Relaxed point defects in Sc2ZrN3 (Immm)

Each is one defect in a periodic cell, named by the atoms that it adds and removes. Nearby atoms may have rearranged, and its site needn't be the most stable one. Unless it was free, the lattice is the bulk crystal's, which may come from another functional.

O in place of one N atom (N26OSc18Zr9), relaxed in r2SCAN:
54
Lattice="4.8034 6.7808 4.7992 -4.8034 6.7808 4.7992 -4.8034 -6.7808 4.7992" pbc="T T T"
N -1.59 0.002 1.61
Sc -1.593 2.257 1.619
N -3.198 -2.257 3.207
Sc -0.022 0.003 3.157
N -3.198 2.262 3.207
N 0.013 2.255 3.212
N -4.798 -4.518 4.801
Zr -4.797 -2.262 4.801
N -1.579 0.003 4.801
Zr -4.797 2.267 4.801
Zr -1.598 2.266 4.801
Zr 1.606 2.337 4.801
N -4.798 4.523 4.801
N -1.597 4.523 4.801
N 1.606 4.509 4.801
Zr -4.798 6.783 4.801
Zr -1.598 6.783 4.801
Zr 1.606 6.783 4.801
N -3.198 -2.257 6.395
Sc -6.373 0.003 6.445
Sc -3.198 0.003 6.416
Sc -0.022 0.003 6.445
N -3.198 2.262 6.395
N 0.013 2.255 6.389
Sc -6.396 4.529 6.418
Sc -3.198 4.522 6.413
Sc 0.001 4.529 6.418
N -3.197 6.783 6.415
N -0.002 6.783 6.409
Sc -3.198 9.045 6.413
Sc 0.001 9.038 6.418
Sc -4.802 -2.252 7.983
N -4.806 0.002 7.992
N -1.59 0.002 7.992
Sc -4.802 2.257 7.983
Sc -1.593 2.257 7.983
N -4.791 4.531 8.012
N -1.604 4.531 8.011
Sc -1.569 6.783 7.957
Sc 1.606 6.783 7.985
N -1.605 9.036 8.012
N -6.401 2.263 9.6
N -3.198 2.277 9.6
Zr -3.197 4.449 9.6
Zr -6.401 4.519 9.6
O -3.198 6.784 9.6
N -0.013 6.783 9.6
N -4.791 4.531 11.189
N -1.604 4.531 11.189
N -1.605 9.036 11.189
Sc -6.396 4.529 12.782
Sc -3.198 4.522 12.788
N -3.197 6.783 12.785
Sc -3.198 9.045 12.788

One interstitial H atom (HN24Sc16Zr8), relaxed in r2SCAN with the lattice free:
49
Lattice="0 9.0594 0 6.4104 13.5891 0 0 -4.5297 -9.6191" pbc="T T T"
N 1.618 -0.013 -8.038
Sc 1.617 2.249 -8.008
N 1.597 4.517 -8.038
Sc 1.598 6.779 -8.008
Sc 4.813 6.803 -8.017
Sc 4.813 11.318 -7.996
N 4.813 13.592 -8.036
N 4.813 9.142 -7.909
N 0.009 -2.256 -6.398
Sc 0.005 0.002 -6.425
N 0.006 2.26 -6.414
Sc 3.211 4.531 -6.425
N 3.21 6.79 -6.414
Sc 3.221 9.065 -6.422
N 3.207 11.333 -6.398
Sc 6.405 18.124 -6.422
Zr 1.608 2.266 -4.813
N 1.608 4.529 -4.813
Zr 1.608 6.795 -4.813
N 1.608 9.058 -4.813
N 4.813 9.069 -4.795
Zr 4.813 11.332 -4.803
N 4.813 13.599 -4.832
Zr 4.813 15.861 -4.824
N 0.009 2.273 -3.229
Sc 0.005 4.531 -3.202
N 0.006 6.79 -3.213
N 3.207 6.803 -3.229
Sc 3.211 9.061 -3.202
N 3.21 11.32 -3.213
Sc 3.221 13.595 -3.205
Sc 6.405 13.595 -3.205
N 4.813 13.671 -1.718
N 1.618 4.517 -1.589
Sc 1.617 6.779 -1.619
N 1.597 9.047 -1.589
Sc 1.598 11.308 -1.619
Sc 4.813 11.333 -1.61
Sc 4.813 15.848 -1.631
N 4.813 18.122 -1.591
Zr 0.023 4.526 -0.004
N 0.11 6.71 -0.004
Zr 3.193 9.055 -0.004
N 3.106 11.24 -0.004
H 4.813 12.447 -0.004
Zr 3.252 13.555 -0.004
Zr 6.374 13.555 -0.004
N 3.22 15.838 -0.004
N 6.406 15.838 -0.004

One interstitial F atom (FN36Sc24Zr12), relaxed in r2SCAN with the lattice free:
73
Lattice="0 9.0768 -0.0016 0 -4.5367 -9.6515 -9.6514 4.5384 -0.0008" pbc="T T T"
N -1.6 4.721 -8.294
Sc -1.6 -2.259 -8.064
N -8.039 0.001 -8.054
N -4.835 -0.024 -8.07
N -1.6 0.007 -8.076
Sc -1.6 2.211 -8.105
N -8.017 4.514 -8.071
N -4.812 4.539 -8.055
Sc -4.83 6.811 -8.05
Sc -4.83 2.248 -8.032
Sc -8.022 2.272 -8.049
Sc -8.022 6.786 -8.032
Sc -3.234 -0.012 -6.456
F -1.6 3.449 -6.496
Sc -9.617 4.527 -6.457
Sc -6.424 4.523 -6.455
Sc -3.286 4.581 -6.454
Sc -9.566 9.12 -6.455
Sc -6.428 9.061 -6.456
N -3.403 2.103 -6.425
N -9.632 2.253 -6.43
N -6.443 2.259 -6.432
N -9.449 6.641 -6.426
N -6.409 6.798 -6.433
N -3.219 6.791 -6.431
N -1.6 0.018 -4.821
Zr -4.826 2.247 -4.847
Zr -1.6 2.227 -4.793
Zr -8.025 2.274 -4.819
N -8.016 4.515 -4.824
N -4.814 4.538 -4.846
Zr -8.026 6.785 -4.848
Zr -4.827 6.812 -4.82
Zr -1.6 6.791 -4.804
N -8.037 9.077 -4.847
N -4.836 9.053 -4.825
N -1.6 4.677 -4.615
N -6.435 2.262 -3.228
N -3.193 2.257 -3.244
N -0.008 2.257 -3.244
Sc -9.631 4.53 -3.209
Sc -6.421 4.534 -3.209
Sc -3.202 4.551 -3.2
N -6.417 6.801 -3.229
N -3.216 6.824 -3.218
Sc -9.65 9.089 -3.2
Sc -6.431 9.072 -3.21
Sc -3.221 9.068 -3.21
N -9.636 11.362 -3.219
N -1.6 0.003 -1.629
Sc -4.826 2.265 -1.634
Sc -1.6 2.28 -1.638
N -8.027 4.538 -1.619
N -4.822 4.535 -1.605
N -1.6 4.538 -1.588
Sc -8.026 6.803 -1.634
Sc -4.818 6.805 -1.625
Sc -1.6 6.814 -1.625
N -8.03 9.074 -1.606
N -4.825 9.076 -1.62
Sc -8.034 11.344 -1.626
N -3.222 2.286 -0.031
Zr -6.428 4.534 -0.012
Zr -3.222 4.525 -0.019
Zr -9.65 4.555 -0.028
N -9.63 6.824 -0.032
N -6.428 6.801 -0.014
N -3.198 6.801 -0.004
N -0.002 6.801 -0.004
Zr -9.63 9.064 -0.02
Zr -6.424 9.072 -0.012
Zr -3.202 9.094 -0.028
N -6.424 11.34 -0.014

One interstitial O atom (N36OSc24Zr12), relaxed in r2SCAN with the lattice free:
73
Lattice="0 -9.0828 -0.0015 0 -4.5398 9.652 -9.6528 4.5414 0.0008" pbc="T T T"
N -1.607 -0.206 1.341
Sc -4.842 -6.794 1.62
Sc -1.607 -6.797 1.598
N -1.607 -4.55 1.579
N -8.048 -4.541 1.591
N -4.846 -4.515 1.581
Sc -8.025 -2.253 1.621
Sc -4.83 -2.273 1.608
Sc -1.607 -2.289 1.589
N -8.021 0.026 1.581
N -4.82 0 1.592
Sc -8.037 2.268 1.609
O -1.607 -7.979 3.177
N -6.461 -6.804 3.223
N -3.452 -6.62 3.228
Sc -9.631 -4.553 3.2
Sc -6.447 -4.525 3.201
Sc -3.244 -4.532 3.202
N -6.406 -2.263 3.224
N -3.22 -2.261 3.228
N -9.416 -2.078 3.228
Sc -9.623 0.009 3.203
Sc -6.421 0.017 3.201
Sc -3.236 -0.012 3.201
N -9.647 2.28 3.229
Zr -8.039 -6.814 4.833
Zr -4.835 -6.795 4.811
Zr -1.607 -6.813 4.816
N -1.607 -4.564 4.827
N -8.044 -4.541 4.816
N -4.847 -4.514 4.835
Zr -8.033 -2.253 4.812
Zr -4.829 -2.273 4.834
N -8.021 0.027 4.836
N -4.823 0 4.817
Zr -1.607 -2.262 4.856
N -1.607 -9.257 5.079
Sc -6.43 -9.082 6.444
N -9.64 -6.841 6.44
N -6.447 -6.808 6.427
N -3.206 -6.813 6.408
N -0.008 -6.813 6.408
Sc -6.437 -4.541 6.445
Sc -3.225 -4.545 6.439
N -6.42 -2.267 6.428
N -3.227 -2.3 6.44
Sc -9.642 -0.004 6.44
Sc -3.213 -9.102 6.457
Sc -0.002 -9.102 6.457
Sc -1.607 -11.372 8.04
Sc -8.042 -6.816 8.031
Sc -4.832 -6.813 8.022
Sc -1.607 -6.833 8.009
N -1.607 -4.552 8.018
N -4.835 -4.547 8.034
Sc -8.036 -2.272 8.023
Sc -4.826 -2.275 8.032
N -8.033 -0.006 8.035
N -4.831 -9.086 8.054
N -1.607 -9.092 8.079
N -8.036 -4.545 8.055
N -3.212 -11.357 9.649
N -0.002 -11.357 9.649
Zr -6.437 -9.083 9.644
Zr -3.226 -9.082 9.643
N -6.427 -6.81 9.64
N -3.231 -6.841 9.622
Zr -3.211 -4.564 9.627
Zr -0.003 -4.564 9.627
Zr -9.641 -4.54 9.643
Zr -6.431 -4.541 9.645
N -9.636 -2.3 9.623
N -6.44 -2.269 9.641

One interstitial C atom (CN36Sc24Zr12), relaxed in r2SCAN with the lattice free:
73
Lattice="0 9.0317 0 -0.0855 -4.5158 -9.6812 -9.6828 4.5159 -0.0856" pbc="T T T"
Zr -6.558 0.008 -9.703
Zr -0.116 -0.017 -9.68
N -6.554 2.254 -9.704
Zr -6.558 4.499 -9.703
Zr -0.116 4.524 -9.68
N -6.56 6.77 -9.703
N -0.086 2.254 -9.644
Sc -1.918 -2.262 -8.258
N -4.931 0.001 -8.102
N -1.755 0.039 -8.144
Sc -8.144 2.254 -8.084
Sc -4.931 2.254 -8.075
Sc -1.693 2.254 -8.071
N -8.165 4.496 -8.121
N -4.931 4.506 -8.102
N -1.755 4.468 -8.144
Sc -8.158 6.77 -8.093
Sc -4.98 6.77 -8.091
N -8.165 9.043 -8.121
N -0.549 -2.262 -6.935
Sc -6.493 0.009 -6.473
Sc -3.297 -0.009 -6.513
N -3.255 2.254 -6.451
Sc -9.726 4.478 -6.529
Sc -6.493 4.498 -6.473
Sc -3.297 4.516 -6.513
N -9.72 6.77 -6.505
N -6.511 6.77 -6.477
N -3.366 6.77 -6.49
Sc -9.726 9.061 -6.529
N -6.399 2.254 -6.445
C -9.317 2.254 -6.131
N -1.633 -0.014 -4.862
Zr -4.827 2.254 -4.858
Zr -1.627 2.254 -4.856
N -4.857 4.516 -4.869
N -1.633 4.521 -4.862
Zr -8.089 6.77 -4.88
Zr -4.851 6.77 -4.873
Zr -1.606 6.77 -4.872
N -4.857 9.024 -4.869
N -8.03 4.563 -4.814
N -8.03 8.976 -4.814
Zr -7.966 2.254 -4.714
N -3.233 2.254 -3.268
Sc -9.676 4.504 -3.266
N -6.463 6.77 -3.262
N -3.234 6.77 -3.271
Sc -9.676 9.035 -3.266
N -6.382 2.254 -3.186
N -0.03 2.254 -3.236
Sc -6.447 4.532 -3.221
Sc -3.23 4.526 -3.248
Sc -6.447 9.007 -3.221
Sc -3.23 9.013 -3.248
N -9.678 11.285 -3.205
Sc -1.632 2.254 -1.68
Sc -8.086 6.77 -1.661
Sc -4.857 6.77 -1.656
Sc -1.614 6.77 -1.65
Sc -4.85 2.254 -1.648
N -8.082 4.518 -1.64
N -4.852 4.527 -1.633
N -1.62 4.517 -1.617
N -8.082 9.021 -1.64
N -4.852 9.012 -1.633
N -1.62 9.022 -1.617
Sc -8.074 11.285 -1.613
N -3.314 2.254 -0.1
N -0.036 2.254 -0.067
Zr -3.264 4.544 -0.051
Zr -3.264 8.995 -0.051
N -3.245 6.77 -0.031

One interstitial B atom (BN36Sc24Zr12), relaxed in r2SCAN with the lattice free:
73
Lattice="0 -9.0873 -0.0271 0 -4.5148 9.6257 -9.6854 4.5437 0.0136" pbc="T T T"
Sc -1.612 -6.912 1.45
N -8.065 -4.538 1.537
Sc -4.856 -6.811 1.566
B -1.612 -4.573 1.616
N -4.895 -4.521 1.551
Sc -8.054 -2.267 1.579
Sc -4.844 -2.248 1.569
Sc -1.612 -2.203 1.567
N -8.015 0.022 1.565
N -4.845 0.005 1.55
N -1.612 -0.009 1.552
Sc -8.066 2.296 1.583
N -1.612 -5.356 2.781
Sc -6.47 -4.519 3.147
N -3.429 -6.927 3.188
N -6.48 -6.791 3.179
Sc -9.671 -4.523 3.165
Sc -3.394 -4.465 3.181
N -9.482 -2.384 3.202
N -6.43 -2.248 3.192
N -3.249 -2.218 3.215
Sc -6.44 0.025 3.16
Sc -3.239 0.021 3.179
Sc -9.516 0.079 3.194
N -9.661 2.326 3.228
Zr -1.612 -6.631 4.564
N -1.612 -9.016 4.735
Zr -8.059 -6.764 4.782
Zr -4.841 -6.794 4.768
N -8.057 -4.52 4.791
N -4.879 -4.502 4.804
Zr -8.069 -2.251 4.782
Zr -4.852 -2.22 4.795
Zr -1.612 -2.243 4.804
N -8.032 0.041 4.818
N -4.853 0.023 4.804
N -1.612 -4.38 5.003
N -3.221 -6.759 6.324
N -0.004 -6.759 6.324
Sc -6.452 -9.05 6.394
Sc -3.208 -9.019 6.357
Sc -0.017 -9.019 6.357
N -6.463 -6.778 6.366
N -9.677 -6.748 6.368
Sc -6.458 -4.506 6.408
Sc -3.224 -4.498 6.404
Sc -0.001 -4.498 6.404
N -6.447 -2.234 6.38
N -3.233 -2.205 6.382
N -1.612 -9.026 7.942
Sc -1.612 -6.768 7.933
Sc -1.612 -11.3 7.959
N -8.069 -9.047 7.978
N -4.866 -9.04 7.957
Sc -8.077 -6.769 7.982
Sc -4.843 -6.771 7.971
N -8.044 -4.497 7.971
N -4.841 -4.503 7.992
N -1.612 -4.498 8.014
Sc -8.068 -2.227 7.985
Sc -4.833 -2.225 7.995
N -3.25 -11.345 9.536
Zr -3.249 -9.026 9.536
N -9.661 -6.801 9.55
Zr -9.662 -4.482 9.55
Zr -6.44 -9.047 9.584
N -6.447 -6.771 9.575
N -3.239 -6.758 9.555
Zr -6.47 -4.503 9.597
Zr -3.247 -4.515 9.574
N -9.671 -2.214 9.568
N -6.463 -2.227 9.588
Zr -9.663 0.028 9.588
